Relaxed structures from a DFT study of vanadium on W's site beside a vacancy of Se in free-standing monolayer 2H-WSe2

They can include metastable forms and reference structures, such as a clean host or a free molecule. Learned potentials proposed many of the starting structures, and made any amorphous part.

A slab (Se71VW35, charge +2, net moment 3 μB), relaxed in r2SCAN+rVV10:
107
Lattice="19.7951 0 0 -9.8975 17.143 0 0 0 19" pbc="T T F"
Se 3.3 1.922 7.799
Se 16.494 1.922 7.799
Se -1.67 4.778 7.784
Se 1.669 4.778 7.784
Se 9.897 13.316 7.843
Se -8.258 16.164 7.788
Se -4.943 16.19 7.835
Se 4.942 16.19 7.835
Se 8.257 16.164 7.789
Se 0 1.849 7.905
Se 6.598 1.915 7.854
Se 9.897 1.913 7.869
Se 13.197 1.915 7.854
Se 4.953 4.767 7.864
Se 8.25 4.764 7.877
Se 11.545 4.764 7.877
Se 14.842 4.767 7.864
Se -3.309 7.62 7.861
Se 0 7.621 7.855
Se 3.308 7.621 7.86
Se 6.6 7.619 7.874
Se 9.897 7.618 7.879
Se 13.195 7.619 7.874
Se -4.949 10.473 7.867
Se -1.651 10.478 7.86
Se 1.65 10.478 7.86
Se 4.949 10.473 7.867
Se 8.248 10.467 7.873
Se 11.546 10.467 7.873
Se -6.597 13.32 7.853
Se -3.3 13.331 7.858
Se 0 13.336 7.86
Se 3.299 13.331 7.858
Se 6.596 13.32 7.853
Se -1.648 16.195 7.862
Se 1.648 16.195 7.862
W -1.645 2.909 9.423
W 1.645 2.908 9.423
V 9.898 17.039 9.382
W 3.272 0.014 9.466
W 6.587 0.011 9.517
W 9.897 0.007 9.531
W 13.208 0.01 9.517
W 16.521 0.014 9.466
W 4.93 2.851 9.514
W 8.24 2.854 9.537
W 11.555 2.854 9.537
W 14.865 2.851 9.514
W -3.277 5.704 9.52
W 0 5.667 9.484
W 3.276 5.704 9.519
W 6.595 5.716 9.54
W 9.897 5.716 9.547
W 13.199 5.716 9.541
W -4.948 8.57 9.538
W -1.656 8.568 9.523
W 1.656 8.568 9.522
W 4.948 8.57 9.538
W 8.246 8.567 9.546
W 11.549 8.567 9.546
W -6.598 11.425 9.534
W -3.299 11.429 9.531
W 0 11.431 9.528
W 3.299 11.428 9.531
W 6.597 11.425 9.534
W 9.897 11.434 9.533
W -4.955 14.294 9.515
W -1.653 14.286 9.526
W 1.652 14.286 9.526
W 4.955 14.294 9.516
W 8.257 14.292 9.501
W 11.537 14.292 9.501
Se 3.199 1.91 11.138
Se 16.596 1.91 11.138
Se -8.313 16.267 11.103
Se 8.312 16.267 11.103
Se 6.571 1.903 11.193
Se 9.897 1.905 11.204
Se 13.224 1.903 11.194
Se -1.61 4.712 11.169
Se 1.61 4.712 11.168
Se 4.929 4.752 11.187
Se 8.242 4.756 11.209
Se 11.552 4.756 11.209
Se 14.865 4.752 11.188
Se -3.29 7.604 11.195
Se 0 7.585 11.164
Se 3.289 7.604 11.194
Se 6.591 7.617 11.212
Se 9.897 7.619 11.216
Se 13.203 7.617 11.212
Se -4.946 10.48 11.204
Se -1.647 10.471 11.195
Se 1.646 10.471 11.195
Se 4.945 10.48 11.204
Se 8.248 10.482 11.206
Se 11.546 10.482 11.206
Se -3.31 13.342 11.191
Se 0 13.338 11.195
Se 3.309 13.342 11.192
Se -6.611 13.353 11.183
Se 6.61 13.353 11.183
Se 9.897 13.354 11.185
Se -4.986 16.213 11.163
Se -1.661 16.196 11.189
Se 1.66 16.196 11.189
Se 4.985 16.213 11.164

A slab (Se71VW35, charge +2, net moment 1 μB), relaxed in r2SCAN+rVV10:
107
Lattice="19.7951 0 0 -9.8975 17.143 0 0 0 19" pbc="T T F"
Se 3.336 1.926 7.793
Se 16.459 1.925 7.792
Se -1.689 4.808 7.795
Se 1.689 4.809 7.795
Se -8.228 16.129 7.777
Se 8.228 16.129 7.776
Se 6.614 1.918 7.863
Se 9.897 1.909 7.876
Se 13.181 1.918 7.862
Se 4.962 4.773 7.879
Se 8.252 4.769 7.882
Se 11.543 4.769 7.882
Se 14.832 4.773 7.878
Se -3.312 7.636 7.867
Se 0 7.618 7.874
Se 3.312 7.635 7.868
Se 6.605 7.622 7.882
Se 9.897 7.614 7.885
Se 13.189 7.622 7.881
Se -4.947 10.469 7.874
Se -1.651 10.48 7.869
Se 1.651 10.479 7.869
Se 4.946 10.469 7.874
Se 8.244 10.461 7.875
Se 11.551 10.462 7.875
Se -6.586 13.303 7.851
Se -3.293 13.331 7.863
Se 0 13.333 7.869
Se 3.292 13.331 7.863
Se 6.585 13.303 7.85
Se 9.897 13.299 7.855
Se -4.941 16.188 7.854
Se -1.648 16.195 7.866
Se 1.647 16.195 7.865
Se 4.94 16.187 7.853
Se 0 1.828 8.259
V 9.897 16.871 9.382
W 3.268 0.029 9.473
W 6.596 0.013 9.525
W 9.897 0.001 9.538
W 13.198 0.013 9.524
W 16.526 0.028 9.472
W 4.943 2.845 9.524
W 14.851 2.845 9.523
W 8.25 2.862 9.545
W 11.544 2.862 9.545
W 1.77 2.968 9.456
W 18.025 2.968 9.456
W -3.291 5.731 9.535
W 0 5.661 9.505
W 3.291 5.731 9.536
W 6.603 5.722 9.549
W 13.191 5.722 9.549
W -1.659 8.574 9.534
W 1.659 8.574 9.534
W 4.952 8.571 9.547
W 14.842 8.571 9.547
W -6.595 11.421 9.539
W -3.301 11.431 9.538
W 0 11.427 9.536
W 3.3 11.431 9.538
W 6.594 11.421 9.539
W 9.897 11.413 9.536
W -8.234 14.279 9.503
W -4.955 14.276 9.521
W -1.65 14.29 9.533
W 1.649 14.291 9.533
W 4.954 14.276 9.52
W 8.233 14.279 9.502
W 9.897 5.713 9.554
W 8.252 8.57 9.552
W 11.543 8.57 9.552
Se -8.296 16.231 11.118
Se 8.294 16.23 11.118
Se 3.243 1.907 11.177
Se 6.589 1.906 11.202
Se 9.897 1.901 11.211
Se 13.205 1.906 11.201
Se 16.551 1.907 11.176
Se -1.639 4.753 11.199
Se 1.639 4.753 11.2
Se 4.943 4.757 11.194
Se 8.246 4.761 11.22
Se 11.549 4.761 11.219
Se 14.851 4.757 11.193
Se -3.298 7.624 11.21
Se -0.001 7.589 11.174
Se 3.297 7.624 11.211
Se 6.599 7.622 11.221
Se 9.897 7.617 11.224
Se 13.195 7.622 11.22
Se -4.946 10.479 11.211
Se -1.65 10.476 11.205
Se 1.649 10.476 11.205
Se 4.945 10.48 11.212
Se 8.246 10.479 11.213
Se 11.549 10.479 11.213
Se -6.604 13.339 11.193
Se -3.304 13.343 11.199
Se 0 13.336 11.201
Se 3.303 13.343 11.199
Se 6.603 13.339 11.193
Se 9.897 13.34 11.172
Se -4.984 16.207 11.159
Se -1.66 16.196 11.2
Se 1.66 16.196 11.199
Se 4.983 16.207 11.159

A slab (Se71VW35, charge +2, net moment 5 μB), relaxed in r2SCAN+rVV10:
107
Lattice="19.7951 0 0 -9.8975 17.143 0 0 0 19" pbc="T T F"
Se 3.294 1.917 7.828
Se 16.5 1.916 7.828
Se -1.674 4.812 7.777
Se 1.674 4.811 7.777
Se -6.572 13.301 7.849
Se 6.571 13.301 7.849
Se 9.897 13.316 7.837
Se -8.186 16.142 7.785
Se 8.185 16.142 7.785
Se -4.911 16.185 7.845
Se 4.91 16.184 7.844
Se -0.001 1.879 7.927
Se 6.599 1.915 7.873
Se 9.897 1.914 7.886
Se 13.196 1.915 7.873
Se 4.953 4.768 7.875
Se 8.25 4.762 7.891
Se 11.544 4.762 7.891
Se 14.842 4.768 7.875
Se -3.311 7.626 7.871
Se 0 7.637 7.864
Se 3.311 7.626 7.87
Se 6.599 7.615 7.879
Se 9.897 7.614 7.888
Se 13.196 7.615 7.88
Se -4.944 10.469 7.876
Se -1.648 10.482 7.868
Se 1.647 10.482 7.868
Se 4.944 10.469 7.875
Se 8.247 10.46 7.875
Se 11.548 10.46 7.875
Se -3.29 13.328 7.872
Se 0 13.337 7.875
Se 3.289 13.328 7.872
Se -1.64 16.195 7.879
Se 1.639 16.195 7.879
V 9.898 16.981 9.334
W -1.634 2.981 9.434
W 1.633 2.981 9.435
W 6.598 0.008 9.536
W 13.197 0.008 9.536
W 4.927 2.856 9.529
W 14.867 2.856 9.529
W -3.278 5.709 9.53
W 0 5.682 9.491
W 3.277 5.709 9.53
W -1.658 8.576 9.532
W 1.657 8.576 9.532
W 4.952 8.57 9.546
W 14.843 8.57 9.547
W -3.294 11.424 9.542
W 0 11.43 9.541
W 3.293 11.424 9.541
W 6.597 11.42 9.537
W 9.897 11.437 9.53
W 13.198 11.42 9.538
W -8.229 14.266 9.49
W -4.948 14.291 9.525
W -1.649 14.286 9.543
W 1.649 14.286 9.543
W 4.948 14.291 9.524
W 8.229 14.265 9.49
W -6.581 17.127 9.484
W 6.58 17.126 9.484
W 9.897 0.01 9.55
W 8.241 2.855 9.554
W 11.554 2.855 9.554
W 6.595 5.717 9.551
W 9.897 5.715 9.558
W 13.2 5.717 9.552
W 8.242 8.564 9.551
W 11.553 8.565 9.551
Se 3.186 1.91 11.132
Se 16.608 1.91 11.131
Se -8.291 16.24 11.092
Se 8.291 16.24 11.091
Se 6.57 1.907 11.209
Se 9.897 1.909 11.223
Se 13.225 1.906 11.209
Se -1.608 4.745 11.196
Se 1.608 4.745 11.196
Se 4.928 4.757 11.2
Se 8.242 4.76 11.222
Se 11.552 4.76 11.222
Se 14.866 4.756 11.2
Se -3.293 7.612 11.203
Se 0 7.599 11.173
Se 3.293 7.612 11.203
Se 6.592 7.618 11.223
Se 9.897 7.621 11.222
Se 13.202 7.617 11.223
Se -4.947 10.478 11.211
Se -1.646 10.472 11.209
Se 1.646 10.472 11.209
Se 4.946 10.478 11.211
Se 8.252 10.481 11.206
Se 11.543 10.481 11.207
Se -6.602 13.34 11.19
Se -3.306 13.336 11.203
Se 0 13.335 11.211
Se 3.305 13.336 11.203
Se 6.601 13.34 11.19
Se 9.897 13.36 11.171
Se -4.958 16.199 11.188
Se -1.654 16.194 11.21
Se 1.653 16.194 11.21
Se 4.957 16.199 11.188

A slab (Se71VW35, net moment 1 μB), relaxed in r2SCAN+rVV10:
107
Lattice="19.7951 0 0 -9.8975 17.143 0 0 0 19" pbc="T T F"
Se 3.3 1.928 7.795
Se 16.494 1.928 7.797
Se -1.67 4.764 7.796
Se 1.668 4.764 7.795
Se -0.001 7.618 7.849
Se -6.597 13.321 7.845
Se 6.596 13.322 7.847
Se -8.27 16.168 7.796
Se -4.952 16.191 7.838
Se 4.951 16.191 7.841
Se 8.269 16.168 7.798
Se -0.001 1.843 7.873
Se 6.597 1.913 7.854
Se 9.898 1.91 7.87
Se 13.198 1.913 7.857
Se 4.953 4.766 7.86
Se 8.249 4.765 7.873
Se 11.546 4.765 7.874
Se 14.841 4.766 7.863
Se -3.305 7.618 7.858
Se 3.305 7.619 7.857
Se 6.6 7.62 7.871
Se 9.897 7.618 7.878
Se 13.194 7.619 7.873
Se -4.95 10.472 7.868
Se -1.651 10.476 7.858
Se 1.651 10.476 7.858
Se 4.95 10.473 7.868
Se 8.247 10.471 7.869
Se 11.547 10.47 7.869
Se -3.3 13.332 7.856
Se 0 13.335 7.86
Se 3.299 13.332 7.858
Se 9.897 13.32 7.851
Se -1.65 16.194 7.857
Se 1.65 16.195 7.858
W -1.63 2.873 9.423
W 1.629 2.873 9.421
V 9.898 17.074 9.385
W 3.264 0.03 9.461
W 6.588 0.006 9.513
W 9.897 0 9.527
W 13.206 0.006 9.515
W 16.53 0.029 9.464
W 4.928 2.854 9.509
W 8.24 2.858 9.532
W 11.555 2.858 9.534
W 14.866 2.854 9.513
W -3.283 5.705 9.517
W 0 5.673 9.481
W 3.283 5.705 9.515
W 6.595 5.715 9.534
W 9.897 5.713 9.541
W 13.199 5.715 9.537
W -4.946 8.566 9.534
W -1.652 8.565 9.518
W 1.651 8.565 9.517
W 4.946 8.567 9.532
W 8.245 8.572 9.54
W 11.549 8.572 9.54
W -6.599 11.432 9.529
W -3.298 11.429 9.526
W 0 11.426 9.523
W 3.298 11.429 9.526
W 6.599 11.433 9.529
W 9.897 11.429 9.529
W -8.244 14.293 9.498
W -4.96 14.287 9.51
W -1.653 14.289 9.521
W 1.653 14.289 9.523
W 4.96 14.287 9.512
W 8.244 14.293 9.499
Se 3.203 1.91 11.136
Se 16.592 1.91 11.139
Se -8.32 16.268 11.093
Se 8.32 16.269 11.095
Se 6.571 1.902 11.184
Se 9.897 1.903 11.194
Se 13.223 1.902 11.187
Se -1.61 4.702 11.152
Se 1.611 4.702 11.151
Se 4.93 4.751 11.182
Se 8.241 4.758 11.202
Se 11.553 4.758 11.203
Se 14.864 4.752 11.185
Se -3.287 7.604 11.189
Se 0 7.582 11.161
Se 3.287 7.603 11.187
Se 6.592 7.618 11.202
Se 9.897 7.62 11.205
Se 13.202 7.618 11.204
Se -4.947 10.479 11.193
Se -1.648 10.47 11.187
Se 1.647 10.469 11.187
Se 4.946 10.479 11.193
Se 8.247 10.485 11.199
Se 11.547 10.485 11.199
Se -3.309 13.343 11.183
Se -0.001 13.336 11.185
Se 3.308 13.342 11.184
Se -6.609 13.354 11.182
Se 6.609 13.354 11.184
Se 9.898 13.357 11.171
Se -4.995 16.213 11.151
Se -1.663 16.195 11.184
Se 1.661 16.195 11.186
Se 4.994 16.213 11.154

A slab (Se71VW35, net moment 1 μB), relaxed in r2SCAN+rVV10:
107
Lattice="19.7951 0 0 -9.8975 17.143 0 0 0 19" pbc="T T F"
Se 0 1.861 7.728
Se 3.28 1.93 7.862
Se 6.593 1.911 7.923
Se 9.897 1.911 7.94
Se 13.202 1.911 7.924
Se 16.515 1.93 7.863
Se -1.66 4.74 7.855
Se 1.659 4.74 7.855
Se 4.954 4.764 7.917
Se 8.249 4.762 7.942
Se 11.545 4.762 7.942
Se 14.841 4.764 7.917
Se -3.303 7.612 7.915
Se 0 7.625 7.892
Se 3.303 7.612 7.915
Se 6.6 7.616 7.938
Se 9.897 7.617 7.949
Se 13.195 7.616 7.938
Se -4.952 10.472 7.935
Se -1.652 10.477 7.918
Se 1.651 10.477 7.918
Se 4.951 10.472 7.935
Se 8.249 10.473 7.938
Se 11.545 10.473 7.938
Se -6.589 13.325 7.904
Se -3.299 13.335 7.924
Se 0 13.337 7.925
Se 3.298 13.335 7.924
Se 6.588 13.325 7.905
Se 9.897 13.341 7.926
Se -8.287 16.2 7.899
Se -4.946 16.194 7.9
Se -1.647 16.196 7.923
Se 1.647 16.196 7.924
Se 4.946 16.194 7.901
Se 8.286 16.2 7.899
W 3.274 0.029 9.526
W 16.521 0.029 9.527
V 0 0.151 9.462
W -1.531 2.808 9.459
W 1.53 2.808 9.459
W 0 5.683 9.519
W 6.59 0.002 9.581
W 9.897 0.001 9.595
W 13.205 0.002 9.581
W 4.917 2.859 9.57
W 8.236 2.856 9.601
W 11.558 2.856 9.602
W 14.877 2.859 9.57
W -3.284 5.691 9.565
W 3.283 5.691 9.565
W 6.591 5.71 9.6
W 9.897 5.711 9.611
W 13.204 5.71 9.6
W -4.942 8.561 9.596
W -1.648 8.561 9.573
W 1.647 8.561 9.573
W 4.941 8.561 9.595
W 8.242 8.572 9.608
W 11.552 8.572 9.608
W -6.604 11.439 9.596
W -3.296 11.428 9.589
W 0 11.425 9.584
W 3.295 11.428 9.589
W 6.603 11.439 9.596
W 9.897 11.439 9.598
W -8.218 14.288 9.569
W -4.962 14.294 9.578
W -1.652 14.292 9.588
W 1.651 14.292 9.588
W 4.961 14.294 9.578
W 8.217 14.288 9.569
Se -8.331 16.297 11.137
Se 8.331 16.297 11.137
Se 3.165 1.916 11.181
Se 6.559 1.903 11.249
Se 13.236 1.903 11.249
Se 16.63 1.917 11.181
Se -1.585 4.665 11.181
Se 1.584 4.665 11.181
Se 4.918 4.748 11.247
Se 14.876 4.748 11.247
Se -3.277 7.588 11.243
Se 0 7.574 11.216
Se 3.277 7.588 11.243
Se -1.646 10.463 11.247
Se 1.645 10.463 11.247
Se -3.307 13.342 11.247
Se 0 13.333 11.25
Se 3.307 13.342 11.247
Se 9.897 13.374 11.234
Se -4.991 16.217 11.223
Se 4.99 16.217 11.223
Se 9.897 1.904 11.262
Se 8.238 4.756 11.27
Se 11.557 4.756 11.27
Se 6.586 7.613 11.268
Se 9.897 7.62 11.272
Se 13.208 7.614 11.268
Se -4.945 10.475 11.254
Se 4.944 10.475 11.254
Se 8.247 10.486 11.266
Se 11.547 10.486 11.266
Se -6.597 13.355 11.259
Se 6.596 13.355 11.26
Se -1.661 16.195 11.254
Se 1.66 16.195 11.254

A slab (Se71VW35, net moment 3 μB), relaxed in r2SCAN+rVV10:
107
Lattice="19.7951 0 0 -9.8975 17.143 0 0 0 19" pbc="T T F"
Se 3.296 1.926 7.839
Se 16.502 1.913 7.84
Se -1.669 4.815 7.785
Se 1.67 4.782 7.813
Se -8.198 16.14 7.763
Se 8.199 16.149 7.789
Se -0.004 1.837 7.909
Se 6.599 1.914 7.886
Se 9.897 1.912 7.904
Se 13.196 1.914 7.886
Se 4.953 4.765 7.892
Se 8.248 4.764 7.908
Se 11.547 4.763 7.909
Se 14.843 4.766 7.887
Se -3.308 7.629 7.886
Se 0.003 7.639 7.87
Se 3.307 7.622 7.884
Se 6.601 7.616 7.902
Se 9.898 7.612 7.907
Se 13.195 7.617 7.9
Se -4.945 10.471 7.892
Se -1.65 10.484 7.884
Se 1.65 10.483 7.885
Se 4.945 10.467 7.89
Se 8.245 10.462 7.893
Se 11.552 10.462 7.893
Se -6.585 13.31 7.87
Se -3.293 13.332 7.885
Se -0.001 13.337 7.889
Se 3.291 13.328 7.884
Se 6.586 13.308 7.867
Se 9.902 13.305 7.85
Se -4.928 16.188 7.86
Se -1.645 16.195 7.891
Se 1.642 16.196 7.893
Se 4.916 16.179 7.852
V 9.944 16.966 9.338
W 1.602 2.914 9.446
W -1.6 2.975 9.423
W 3.289 0.007 9.483
W 6.593 0.006 9.546
W 13.204 0.006 9.545
W 4.931 2.855 9.539
W 14.869 2.856 9.534
W -3.275 5.708 9.538
W -0.002 5.693 9.499
W 3.278 5.709 9.544
W -1.65 8.576 9.543
W 1.655 8.574 9.543
W 9.899 11.427 9.546
W -4.952 14.289 9.536
W 4.948 14.289 9.534
W 8.255 14.279 9.499
W 11.544 14.287 9.502
W 6.585 17.122 9.487
W 9.896 0.004 9.562
W 8.24 2.856 9.568
W 11.555 2.854 9.567
W 6.593 5.715 9.568
W 9.898 5.712 9.575
W 13.206 5.716 9.566
W -4.948 8.571 9.562
W 4.946 8.567 9.561
W 8.248 8.568 9.568
W 11.549 8.567 9.568
W -6.593 11.424 9.554
W -3.298 11.43 9.555
W 0 11.43 9.552
W 3.299 11.428 9.554
W 6.593 11.422 9.551
W -1.65 14.289 9.554
W 1.649 14.287 9.554
Se 3.185 1.912 11.147
Se 16.629 1.912 11.125
Se -8.306 16.262 11.118
Se 8.31 16.257 11.09
Se 6.568 1.902 11.219
Se 9.897 1.904 11.231
Se 13.232 1.905 11.217
Se -1.598 4.736 11.197
Se 1.6 4.722 11.185
Se 4.925 4.75 11.212
Se 8.24 4.759 11.235
Se 11.558 4.759 11.233
Se 14.875 4.75 11.209
Se -3.286 7.608 11.211
Se 0.002 7.596 11.185
Se 3.286 7.607 11.216
Se 6.592 7.619 11.233
Se 9.898 7.619 11.237
Se 13.204 7.618 11.234
Se -4.946 10.481 11.224
Se -1.648 10.474 11.217
Se 1.649 10.473 11.216
Se 4.946 10.477 11.223
Se 8.249 10.485 11.22
Se 11.547 10.484 11.222
Se -3.309 13.342 11.214
Se -0.001 13.335 11.219
Se 3.308 13.339 11.213
Se -6.616 13.354 11.196
Se 6.616 13.351 11.193
Se 9.901 13.356 11.184
Se -4.983 16.209 11.184
Se -1.661 16.195 11.219
Se 1.658 16.195 11.217
Se 4.968 16.198 11.194

A slab (Se71VW35, charge +1, net moment 2 μB), relaxed in r2SCAN+rVV10:
107
Lattice="19.7951 0 0 -9.8975 17.143 0 0 0 19" pbc="T T F"
Se 3.298 1.927 7.798
Se 16.496 1.927 7.799
Se -1.671 4.778 7.79
Se 1.671 4.778 7.789
Se 9.897 13.311 7.844
Se -8.256 16.165 7.785
Se -4.943 16.188 7.837
Se 4.942 16.188 7.837
Se 8.255 16.165 7.786
Se -0.001 1.846 7.889
Se 6.6 1.916 7.856
Se 9.897 1.911 7.872
Se 13.195 1.916 7.857
Se 4.954 4.766 7.864
Se 8.248 4.766 7.879
Se 11.546 4.766 7.879
Se 14.84 4.765 7.865
Se -3.306 7.622 7.862
Se 0 7.621 7.852
Se 3.305 7.622 7.861
Se 6.602 7.62 7.876
Se 9.897 7.615 7.882
Se 13.192 7.62 7.877
Se -4.949 10.47 7.869
Se -1.653 10.479 7.861
Se 1.652 10.479 7.861
Se 4.949 10.471 7.869
Se 8.245 10.467 7.873
Se 11.549 10.467 7.873
Se -6.598 13.32 7.852
Se -3.297 13.332 7.858
Se 0 13.334 7.862
Se 3.296 13.332 7.858
Se 6.598 13.32 7.853
Se -1.65 16.196 7.861
Se 1.649 16.196 7.862
W -1.633 2.899 9.421
W 1.632 2.899 9.421
V 9.898 17.042 9.374
W 3.272 0.02 9.462
W 6.586 0.01 9.516
W 9.897 0.002 9.531
W 13.208 0.01 9.517
W 16.522 0.02 9.462
W 4.928 2.85 9.512
W 8.242 2.858 9.538
W 11.552 2.858 9.538
W 14.867 2.85 9.513
W -3.283 5.706 9.52
W 0 5.672 9.483
W 3.282 5.707 9.519
W 6.593 5.717 9.54
W 9.897 5.712 9.548
W 13.201 5.717 9.541
W -4.948 8.567 9.538
W -1.652 8.569 9.522
W 1.651 8.569 9.521
W 4.947 8.567 9.538
W 8.249 8.57 9.546
W 11.545 8.57 9.546
W -6.596 11.428 9.533
W -3.302 11.431 9.53
W 0 11.427 9.527
W 3.301 11.431 9.53
W 6.595 11.428 9.533
W 9.897 11.428 9.532
W -4.955 14.289 9.513
W -1.651 14.289 9.526
W 1.65 14.289 9.526
W 4.955 14.289 9.514
W 8.259 14.295 9.498
W 11.536 14.295 9.498
Se 3.193 1.912 11.135
Se 16.602 1.912 11.136
Se -8.313 16.271 11.096
Se 8.314 16.271 11.095
Se 6.571 1.904 11.19
Se 9.897 1.902 11.202
Se 13.223 1.904 11.191
Se -1.611 4.712 11.161
Se 1.611 4.712 11.16
Se 4.93 4.749 11.187
Se 14.865 4.749 11.188
Se 8.24 4.758 11.209
Se 11.554 4.758 11.209
Se -3.287 7.606 11.193
Se 0 7.584 11.165
Se 3.287 7.606 11.193
Se 6.593 7.619 11.21
Se 9.897 7.617 11.215
Se 13.201 7.619 11.211
Se -4.946 10.478 11.202
Se -1.649 10.472 11.192
Se 1.649 10.472 11.192
Se 4.945 10.478 11.202
Se 8.246 10.484 11.204
Se 11.549 10.484 11.204
Se -3.307 13.344 11.189
Se 0 13.336 11.192
Se 3.307 13.344 11.189
Se -6.613 13.355 11.18
Se 6.613 13.355 11.18
Se 9.898 13.352 11.179
Se -4.989 16.212 11.158
Se -1.664 16.197 11.189
Se 1.662 16.197 11.189
Se 4.988 16.212 11.159

A slab (Se71VW35, charge +1), relaxed in r2SCAN+rVV10:
107
Lattice="19.7951 0 0 -9.8975 17.143 0 0 0 19" pbc="T T F"
Se 3.344 1.926 7.79
Se 16.45 1.925 7.79
Se -1.69 4.801 7.794
Se 1.689 4.801 7.794
Se -6.584 13.303 7.846
Se 6.584 13.303 7.846
Se -8.239 16.128 7.784
Se 8.239 16.128 7.785
Se 6.614 1.914 7.861
Se 9.897 1.91 7.879
Se 13.18 1.914 7.861
Se 4.963 4.774 7.878
Se 8.253 4.767 7.88
Se 11.541 4.767 7.88
Se 14.831 4.774 7.878
Se -3.314 7.634 7.863
Se 0 7.616 7.872
Se 3.313 7.634 7.864
Se 6.604 7.621 7.878
Se 9.897 7.617 7.886
Se 13.19 7.621 7.878
Se -4.948 10.471 7.875
Se -1.65 10.477 7.865
Se 1.649 10.477 7.866
Se 4.948 10.471 7.876
Se 8.246 10.464 7.873
Se 11.548 10.464 7.873
Se -3.295 13.33 7.862
Se 0 13.334 7.87
Se 3.295 13.33 7.863
Se 9.897 13.307 7.862
Se -4.948 16.19 7.857
Se -1.647 16.193 7.864
Se 1.647 16.193 7.865
Se 4.947 16.19 7.858
Se -0.001 1.821 8.276
V 9.898 16.883 9.392
W 3.258 0.035 9.473
W 6.599 0.01 9.523
W 9.897 -0.001 9.536
W 13.196 0.01 9.524
W 16.536 0.034 9.473
W 4.949 2.845 9.523
W 14.846 2.845 9.523
W 8.246 2.862 9.543
W 11.548 2.862 9.543
W 1.776 2.953 9.451
W 18.018 2.954 9.451
W -3.289 5.732 9.531
W 0 5.66 9.499
W 3.289 5.732 9.531
W 6.607 5.721 9.546
W 13.187 5.721 9.546
W -1.661 8.572 9.529
W 1.661 8.572 9.53
W 4.952 8.569 9.543
W 8.246 8.571 9.549
W 11.548 8.571 9.549
W 14.843 8.569 9.543
W -3.296 11.43 9.535
W 0 11.425 9.533
W 3.295 11.43 9.535
W 6.599 11.425 9.537
W 9.897 11.415 9.534
W 13.195 11.424 9.536
W -8.22 14.277 9.504
W -4.958 14.274 9.518
W -1.654 14.29 9.531
W 1.653 14.29 9.531
W 4.958 14.274 9.519
W 8.22 14.278 9.504
W 9.897 5.713 9.551
Se -8.3 16.224 11.12
Se 8.301 16.226 11.12
Se 3.253 1.905 11.175
Se 6.59 1.903 11.2
Se 9.897 1.902 11.205
Se 13.204 1.903 11.2
Se 16.543 1.905 11.176
Se -1.639 4.745 11.19
Se 1.638 4.744 11.19
Se 4.944 4.759 11.188
Se 8.247 4.761 11.216
Se 11.548 4.761 11.216
Se 14.851 4.759 11.188
Se -3.298 7.623 11.206
Se 0 7.587 11.167
Se 3.298 7.623 11.206
Se 6.597 7.621 11.216
Se 9.897 7.62 11.215
Se 13.197 7.621 11.216
Se -4.947 10.48 11.203
Se -1.647 10.473 11.2
Se 1.647 10.473 11.2
Se 4.946 10.48 11.204
Se 8.248 10.48 11.21
Se 11.546 10.48 11.21
Se -6.6 13.336 11.195
Se -3.306 13.341 11.195
Se 0 13.336 11.194
Se 3.305 13.341 11.195
Se 6.599 13.336 11.195
Se 9.897 13.346 11.166
Se -4.99 16.208 11.153
Se -1.66 16.193 11.197
Se 1.659 16.193 11.198
Se 4.989 16.209 11.154

A slab (Se71VW35, charge +1, net moment 4 μB), relaxed in r2SCAN+rVV10:
107
Lattice="19.7951 0 0 -9.8975 17.143 0 0 0 19" pbc="T T F"
Se 3.291 1.916 7.832
Se 16.503 1.916 7.833
Se -1.674 4.81 7.786
Se 1.673 4.809 7.787
Se 9.897 13.303 7.836
Se -8.187 16.145 7.773
Se 8.186 16.145 7.774
Se -4.914 16.182 7.847
Se 4.913 16.181 7.847
Se -0.001 1.866 7.941
Se 6.599 1.916 7.878
Se 9.897 1.912 7.89
Se 13.195 1.916 7.878
Se 4.952 4.767 7.879
Se 8.249 4.763 7.896
Se 11.546 4.763 7.896
Se 14.843 4.767 7.879
Se -3.31 7.628 7.876
Se 0 7.637 7.867
Se 3.309 7.627 7.876
Se 6.601 7.616 7.888
Se 9.897 7.612 7.891
Se 13.193 7.616 7.888
Se -4.944 10.468 7.877
Se -1.65 10.483 7.876
Se 1.649 10.483 7.875
Se 4.944 10.468 7.877
Se 8.243 10.46 7.878
Se 11.551 10.46 7.878
Se -6.583 13.306 7.858
Se -3.291 13.328 7.874
Se 0 13.336 7.879
Se 3.29 13.328 7.874
Se 6.582 13.306 7.858
Se -1.643 16.195 7.883
Se 1.642 16.195 7.883
V 9.897 16.945 9.327
W -1.629 2.978 9.442
W 1.629 2.977 9.442
W 6.593 0.008 9.538
W 13.201 0.008 9.538
W 4.925 2.854 9.531
W 14.869 2.854 9.531
W -3.281 5.711 9.534
W 0 5.686 9.496
W 3.28 5.71 9.534
W -1.655 8.575 9.536
W 1.654 8.575 9.536
W -6.592 11.419 9.54
W -3.3 11.427 9.545
W 0 11.43 9.544
W 3.299 11.427 9.545
W 6.591 11.419 9.54
W 9.897 11.426 9.532
W -4.948 14.287 9.526
W -1.649 14.286 9.546
W 1.648 14.286 9.546
W 4.947 14.288 9.526
W 8.254 14.28 9.489
W 11.541 14.28 9.489
W -6.585 17.127 9.484
W 6.583 17.126 9.484
W 9.897 0.008 9.553
W 8.243 2.856 9.557
W 11.551 2.856 9.557
W 6.591 5.715 9.556
W 9.897 5.715 9.562
W 13.203 5.715 9.556
W -4.951 8.571 9.55
W 4.95 8.571 9.55
W 8.249 8.566 9.555
W 11.545 8.567 9.555
Se 3.187 1.907 11.133
Se 16.607 1.907 11.132
Se -8.299 16.249 11.096
Se 8.299 16.249 11.096
Se 6.57 1.907 11.209
Se 9.897 1.906 11.224
Se 13.224 1.906 11.209
Se -1.609 4.746 11.2
Se 1.608 4.746 11.199
Se 4.927 4.754 11.203
Se 8.241 4.76 11.224
Se 11.554 4.76 11.224
Se 14.867 4.754 11.203
Se -3.292 7.614 11.206
Se 0 7.6 11.179
Se 3.291 7.614 11.206
Se 6.595 7.62 11.222
Se 9.897 7.62 11.227
Se 13.2 7.62 11.222
Se -4.948 10.479 11.215
Se -1.649 10.474 11.209
Se 1.648 10.474 11.209
Se 4.947 10.478 11.215
Se 8.249 10.482 11.209
Se 11.545 10.482 11.209
Se -6.615 13.347 11.183
Se -3.307 13.338 11.205
Se 0 13.334 11.213
Se 3.307 13.338 11.205
Se 6.614 13.347 11.183
Se 9.897 13.351 11.174
Se -4.964 16.196 11.187
Se -1.657 16.195 11.21
Se 1.656 16.195 11.21
Se 4.962 16.196 11.187
